Relaxed surfaces of FeNi (P4/mmm)

Miller indices refer to the conventional cell with roughly a = 2.5 Å, c = 3.6 Å. A slab's termination, or an adsorbate's site, needn't be the most stable one. Unless it was free, the lattice is the bulk crystal's, which may come from another functional.

A (101) slab (4 Fe and 4 Ni atoms, net moment 13.8 μB), relaxed in RPBE:
8
Lattice="2.5428 0 0 0 4.4166 0 0 0 20.3772" pbc="T T F"
Fe 0 0.067 7.083
Ni 1.271 2.271 7.115
Ni 1.271 0.72 9.135
Fe 0 2.933 9.158
Fe 0 1.509 11.219
Ni 1.271 3.722 11.242
Ni 1.271 2.17 13.262
Fe 0 4.374 13.294

A (101) slab with CO added as an adsorbate (1 C, 8 Fe, 8 Ni and 1 O atoms, net moment 27.4 μB), relaxed in RPBE with the first 8 atoms held:
18
Lattice="-5.0855 0 0 -2.5428 -4.4166 0 0 0 20.3772" pbc="T T F"
Fe -5.086 -4.349 5.833
Fe -2.543 -4.349 5.833
Ni -3.814 -2.145 5.865
Ni -1.271 -2.145 5.865
Ni -6.357 -3.697 7.885
Ni -3.814 -3.697 7.885
Fe -5.086 -1.484 7.908
Fe -2.543 -1.484 7.908
Fe -5.085 -2.916 9.988
Fe -2.542 -2.925 9.987
Ni -3.815 -0.708 9.992
Ni -1.27 -0.708 9.991
Ni -6.351 -2.226 12.016
Ni -3.819 -2.225 12.016
Fe -2.541 -0.024 12.035
Fe -5.085 -0.025 12.061
C -2.524 -0.086 13.834
O -2.515 -0.123 15

A (101) slab with CO added as an adsorbate (1 C, 8 Fe, 8 Ni and 1 O atoms, net moment 27.3 μB), relaxed in RPBE with the first 8 atoms held:
18
Lattice="-5.0855 0 0 -2.5428 -4.4166 0 0 0 20.3772" pbc="T T F"
Fe -5.086 -4.349 5.833
Fe -2.543 -4.349 5.833
Ni -3.814 -2.145 5.865
Ni -1.271 -2.145 5.865
Ni -6.357 -3.697 7.885
Ni -3.814 -3.697 7.885
Fe -5.086 -1.484 7.908
Fe -2.543 -1.484 7.908
Fe -5.09 -2.92 9.964
Fe -2.544 -2.915 9.971
Ni -3.813 -0.709 9.986
Ni -1.268 -0.705 10.007
Ni -3.828 -2.28 11.993
Ni -6.373 -2.248 12.065
Fe -5.09 -0.064 12.057
Fe -2.585 -0.058 12.076
C -6.023 -3.611 13.508
O -6.231 -3.486 14.67

A (101) slab with CO added as an adsorbate (1 C, 8 Fe, 8 Ni and 1 O atoms, net moment 27.3 μB), relaxed in RPBE with the first 8 atoms held:
18
Lattice="-5.0855 0 0 -2.5428 -4.4166 0 0 0 20.3772" pbc="T T F"
Fe -5.086 -4.349 5.833
Fe -2.543 -4.349 5.833
Ni -3.814 -2.145 5.865
Ni -1.271 -2.145 5.865
Ni -6.357 -3.697 7.885
Ni -3.814 -3.697 7.885
Fe -5.086 -1.484 7.908
Fe -2.543 -1.484 7.908
Fe -5.086 -2.926 10.012
Fe -2.543 -2.923 9.965
Ni -3.813 -0.713 9.977
Ni -1.273 -0.713 9.977
Fe -2.543 -4.414 11.994
Fe -5.086 -4.369 12.069
Ni -3.796 -2.18 12.081
Ni -1.289 -2.18 12.081
C -2.543 -1.635 13.466
O -2.543 -1.585 14.653

A (101) slab (8 Fe and 8 Ni atoms, net moment 28.8 μB), relaxed in RPBE with the first 8 atoms held:
16
Lattice="-5.0855 0 0 -2.5428 -4.4166 0 0 0 20.3772" pbc="T T F"
Fe -5.086 -4.349 5.833
Fe -2.543 -4.349 5.833
Ni -3.814 -2.145 5.865
Ni -1.271 -2.145 5.865
Ni -6.357 -3.697 7.885
Ni -3.814 -3.697 7.885
Fe -5.086 -1.484 7.908
Fe -2.543 -1.484 7.908
Fe -5.086 -2.917 9.976
Fe -2.543 -2.918 9.975
Ni -3.814 -0.704 9.998
Ni -1.271 -0.704 9.998
Ni -6.358 -2.259 12.023
Ni -3.813 -2.259 12.023
Fe -5.086 -0.059 12.055
Fe -2.543 -0.056 12.057
